Relaxed structures: Fm-3m Th(111) on Fm-3m TiC(100)

7 cells of Th(111) on 8 of TiC(100), with [1-21] along [011]; the film is strained by −0.5% and −1.6% in the plane and +0.8% along its normal. The learned potential PET-MAD placed the film on the substrate, for up to three pairs of terminations. DFT then relaxed up to 6 Å on each side of the interface, with the rest of the substrate held and the rest of the film rigid, and the same atoms of each slab alone.

The interface (C48Th28Ti48), relaxed in r2SCAN+rVV10:
124
Lattice="-6.1178 0 0 -3.0589 -12.2356 0 0 0 35.84" pbc="T T F"
C -6.119 -9.177 6.993
C -3.06 -9.177 6.993
C -6.119 -6.118 6.993
C -3.06 -6.118 6.993
C -6.119 -3.059 6.993
C -3.06 -3.059 6.993
C -3.06 0 6.993
C -0.001 0 6.993
Ti -7.649 -10.706 7.094
Ti -4.59 -10.706 7.094
Ti -7.649 -7.647 7.094
Ti -4.59 -7.647 7.094
Ti -4.59 -4.588 7.094
Ti -1.531 -4.588 7.094
Ti -4.59 -1.529 7.094
Ti -1.531 -1.529 7.094
Ti -6.119 -12.234 9.183
Ti -3.06 -12.234 9.183
C -7.649 -10.707 9.166
C -4.59 -10.707 9.166
Ti -6.119 -9.175 9.183
Ti -3.06 -9.175 9.183
C -7.649 -7.648 9.166
C -4.59 -7.648 9.166
Ti -6.119 -6.116 9.183
Ti -3.06 -6.116 9.183
C -4.59 -4.589 9.166
C -1.531 -4.589 9.166
Ti -6.119 -3.057 9.183
Ti -3.06 -3.057 9.183
C -4.59 -1.53 9.166
C -1.531 -1.53 9.166
Ti -7.648 -10.704 11.327
Ti -4.589 -10.704 11.327
C -6.118 -9.178 11.319
C -3.059 -9.178 11.319
Ti -7.648 -7.645 11.327
Ti -4.589 -7.645 11.327
C -6.118 -6.119 11.319
C -3.059 -6.119 11.319
Ti -4.589 -4.586 11.327
Ti -1.531 -4.586 11.327
C -6.118 -3.06 11.319
C -3.059 -3.06 11.319
Ti -4.589 -1.527 11.327
Ti -1.531 -1.527 11.327
C -3.059 -0.001 11.319
C 0 -0.001 11.319
Ti -6.115 -12.234 13.472
Ti -3.066 -12.234 13.471
C -7.649 -10.703 13.501
C -4.59 -10.707 13.49
Ti -6.116 -9.175 13.475
Ti -3.063 -9.175 13.474
C -7.648 -7.644 13.497
C -4.589 -7.649 13.493
Ti -6.119 -6.117 13.475
Ti -3.059 -6.117 13.475
C -4.589 -4.59 13.498
C -1.53 -4.585 13.492
Ti -6.123 -3.059 13.472
Ti -3.056 -3.059 13.473
C -4.59 -1.529 13.502
C -1.531 -1.528 13.489
Ti -7.649 -10.708 15.603
Ti -4.592 -10.702 15.614
Ti -7.648 -7.652 15.612
Ti -4.589 -7.641 15.616
Ti -4.589 -4.581 15.61
Ti -1.531 -4.592 15.614
Ti -4.59 -1.526 15.594
Ti -1.534 -1.53 15.612
C -6.124 -9.176 15.663
C -3.058 -9.178 15.663
C -6.119 -6.116 15.662
C -3.061 -6.118 15.661
C -6.116 -3.056 15.664
C -3.067 -3.057 15.662
C -6.115 0 15.665
C -3.07 0 15.663
Ti -6.112 -12.233 17.705
Ti -6.114 -9.173 17.706
Ti -3.071 -9.182 17.703
Ti -6.121 -6.111 17.704
Ti -3.057 -6.121 17.703
Ti -6.136 -3.054 17.703
Ti -3.053 -3.061 17.704
Ti -0.023 -0.002 17.702
C -4.594 -10.701 17.863
C -7.649 -7.649 17.926
C -4.593 -7.639 17.889
C -1.534 -4.593 17.874
C -1.535 -1.53 17.862
C -7.647 -10.703 18.012
C -4.588 -4.587 17.953
C -4.585 -1.53 18.063
Th -7.72 -12.08 20.424
Th -4.63 -10.477 20.367
Th -7.735 -8.484 20.412
Th -4.649 -7.059 20.391
Th -1.601 -5.006 20.381
Th -4.66 -3.525 20.411
Th -1.582 -1.607 20.361
Th -3.453 -12.175 23.38
Th -6.495 -10.414 23.379
Th -3.431 -8.691 23.388
Th -6.492 -6.909 23.379
Th -3.427 -5.201 23.391
Th -6.507 -3.426 23.374
Th -3.437 -1.694 23.374
Th -5.525 -12.185 26.271
Th -8.584 -10.437 26.271
Th -5.525 -8.689 26.271
Th -2.466 -6.941 26.271
Th -5.525 -5.193 26.271
Th -2.466 -3.445 26.271
Th -5.525 -1.697 26.271
Th -7.526 -12.145 29.028
Th -4.467 -10.397 29.028
Th -7.526 -8.649 29.028
Th -4.467 -6.901 29.028
Th -1.409 -5.153 29.028
Th -4.467 -3.405 29.028
Th -1.409 -1.657 29.028

The strained slab of Fm-3m Th(111) alone (Th28), relaxed in r2SCAN+rVV10:
28
Lattice="-6.1178 0 0 -3.0589 -12.2356 0 0 0 21.6" pbc="T T F"
Th -3.931 -11.154 6.543
Th -6.991 -9.408 6.544
Th -3.931 -7.657 6.545
Th -6.991 -5.91 6.544
Th -3.93 -4.162 6.543
Th -0.873 -2.414 6.542
Th -3.931 -0.668 6.542
Th -5.955 -11.146 9.409
Th -2.898 -9.399 9.41
Th -5.957 -7.652 9.41
Th -2.896 -5.904 9.411
Th -5.953 -4.157 9.41
Th -2.893 -2.408 9.411
Th -5.954 -0.659 9.409
Th -7.957 -11.165 12.252
Th -4.898 -9.417 12.252
Th -7.957 -7.669 12.252
Th -4.898 -5.921 12.252
Th -1.839 -4.174 12.252
Th -4.898 -2.426 12.252
Th -1.839 -0.678 12.252
Th -3.841 -11.125 15.009
Th -6.9 -9.377 15.009
Th -3.841 -7.629 15.009
Th -6.9 -5.881 15.009
Th -3.841 -4.133 15.009
Th -0.782 -2.385 15.009
Th -3.841 -0.637 15.009
